Relaxed structures: Fm-3m Cu(100) on P-3m1 Cs2PtC2(11-20)

8 cells of Cu(100) on 1 of Cs2PtC2(11-20), with [011] along [0001]; the film is strained by +3.0% and −3.3% in the plane and +0.2% along its normal. The learned potential PET-MAD placed the film on the substrate, for up to three pairs of terminations. DFT then relaxed up to 6 Å on each side of the interface, with the rest of the substrate held and the rest of the film rigid, and the same atoms of each slab alone.

The interface (C16Cs16Cu56Pt8), relaxed in r2SCAN+rVV10:
96
Lattice="5.1987 0 0 0 9.7656 0 0 0 46.08" pbc="T T F"
Cs 1.716 1.91 6.532
Cs 3.482 7.876 6.549
C 1.953 4.913 6.991
C 3.217 4.869 6.992
Pt 5.185 4.888 6.994
Pt 0.002 0.005 9.257
C 1.97 0.023 9.282
C 3.235 9.756 9.283
Cs 3.729 3.201 9.623
Cs 1.448 6.579 9.623
Cs 1.439 1.628 12.319
Pt 0 4.883 12.319
C 1.965 4.883 12.319
C 3.234 4.883 12.319
Cs 3.76 8.138 12.319
Pt 0 0 15.138
C 1.965 0 15.138
C 3.234 0 15.138
Cs 3.76 3.255 15.138
Cs 1.439 6.51 15.138
Cs 1.439 1.628 17.957
Pt 0 4.883 17.957
C 1.965 4.883 17.957
C 3.234 4.883 17.957
Cs 3.76 8.138 17.957
Pt 0 0 20.776
C 1.965 0 20.776
C 3.234 0 20.776
Cs 3.76 3.255 20.776
Cs 1.439 6.51 20.776
Pt 0.052 4.863 23.457
C 2.019 4.854 23.461
C 3.283 4.892 23.456
Cs 3.856 8.143 23.593
Cs 1.381 1.548 23.731
Cs 1.469 6.646 26.148
Cs 3.78 3.276 26.175
C 1.394 0.045 26.898
C 2.677 0.01 26.891
Pt 4.638 9.755 26.936
Cu 0.729 1.249 28.901
Cu 3.302 1.22 28.95
Cu 3.29 8.513 28.908
Cu 0.675 8.533 28.969
Cu 0.706 3.687 29.073
Cu 3.264 3.679 29.145
Cu 0.661 6.079 29.12
Cu 3.297 6.074 29.077
Cu 4.593 0.002 30.74
Cu 4.605 2.403 30.746
Cu 1.992 7.356 30.743
Cu 1.996 9.757 30.741
Cu 1.983 2.395 30.757
Cu 1.98 4.888 30.832
Cu 4.585 4.873 30.833
Cu 4.572 7.355 30.762
Cu 0.692 1.208 32.557
Cu 3.293 1.21 32.556
Cu 0.69 3.642 32.561
Cu 3.286 3.642 32.556
Cu 0.687 6.116 32.558
Cu 3.284 6.114 32.561
Cu 0.689 8.547 32.555
Cu 3.288 8.549 32.556
Cu 1.989 2.437 34.331
Cu 4.588 2.437 34.331
Cu 1.989 4.878 34.331
Cu 4.588 4.878 34.331
Cu 1.989 7.32 34.331
Cu 4.588 7.32 34.331
Cu 1.989 9.761 34.331
Cu 4.588 9.761 34.331
Cu 0.69 1.217 36.088
Cu 3.289 1.217 36.088
Cu 0.69 3.658 36.088
Cu 3.289 3.658 36.088
Cu 0.69 6.1 36.088
Cu 3.289 6.1 36.088
Cu 0.69 8.541 36.088
Cu 3.289 8.541 36.088
Cu 1.989 2.436 37.868
Cu 4.588 2.436 37.868
Cu 1.989 4.877 37.868
Cu 4.588 4.877 37.868
Cu 1.989 7.318 37.868
Cu 4.588 7.318 37.868
Cu 1.989 9.76 37.868
Cu 4.588 9.76 37.868
Cu 0.69 1.215 39.59
Cu 3.289 1.215 39.59
Cu 0.69 3.656 39.59
Cu 3.289 3.656 39.59
Cu 0.69 6.098 39.59
Cu 3.289 6.098 39.59
Cu 0.69 8.539 39.59
Cu 3.289 8.539 39.59

The strained slab of Fm-3m Cu(100) alone (Cu56), relaxed in r2SCAN+rVV10:
56
Lattice="5.1987 0 0 0 9.7656 0 0 0 24" pbc="T T F"
Cu 0.699 1.213 6.742
Cu 3.297 1.21 6.743
Cu 3.284 3.65 6.74
Cu 0.689 3.655 6.741
Cu 0.69 6.096 6.741
Cu 3.29 6.09 6.741
Cu 0.687 8.536 6.742
Cu 3.288 8.532 6.741
Cu 1.992 2.433 8.467
Cu 4.593 2.432 8.465
Cu 1.988 4.873 8.467
Cu 4.587 4.872 8.466
Cu 1.99 7.313 8.465
Cu 4.587 7.312 8.466
Cu 1.992 9.755 8.466
Cu 4.591 9.755 8.466
Cu 0.692 1.211 10.246
Cu 3.292 1.212 10.244
Cu 0.69 3.653 10.246
Cu 3.29 3.653 10.245
Cu 0.689 6.094 10.245
Cu 3.289 6.094 10.246
Cu 0.691 8.535 10.244
Cu 3.29 8.535 10.246
Cu 1.991 2.432 12.001
Cu 4.59 2.432 12.001
Cu 1.991 4.873 12.001
Cu 4.59 4.873 12.001
Cu 1.991 7.314 12.001
Cu 4.59 7.314 12.001
Cu 1.991 9.756 12.001
Cu 4.59 9.756 12.001
Cu 0.692 1.211 13.758
Cu 3.291 1.211 13.758
Cu 0.692 3.653 13.758
Cu 3.291 3.653 13.758
Cu 0.692 6.094 13.758
Cu 3.291 6.094 13.758
Cu 0.692 8.536 13.758
Cu 3.291 8.536 13.758
Cu 1.991 2.43 15.538
Cu 4.59 2.43 15.538
Cu 1.991 4.872 15.538
Cu 4.59 4.872 15.538
Cu 1.991 7.313 15.538
Cu 4.59 7.313 15.538
Cu 1.991 9.754 15.538
Cu 4.59 9.754 15.538
Cu 0.692 1.21 17.26
Cu 3.291 1.21 17.26
Cu 0.692 3.651 17.26
Cu 3.291 3.651 17.26
Cu 0.692 6.092 17.26
Cu 3.291 6.092 17.26
Cu 0.692 8.534 17.26
Cu 3.291 8.534 17.26
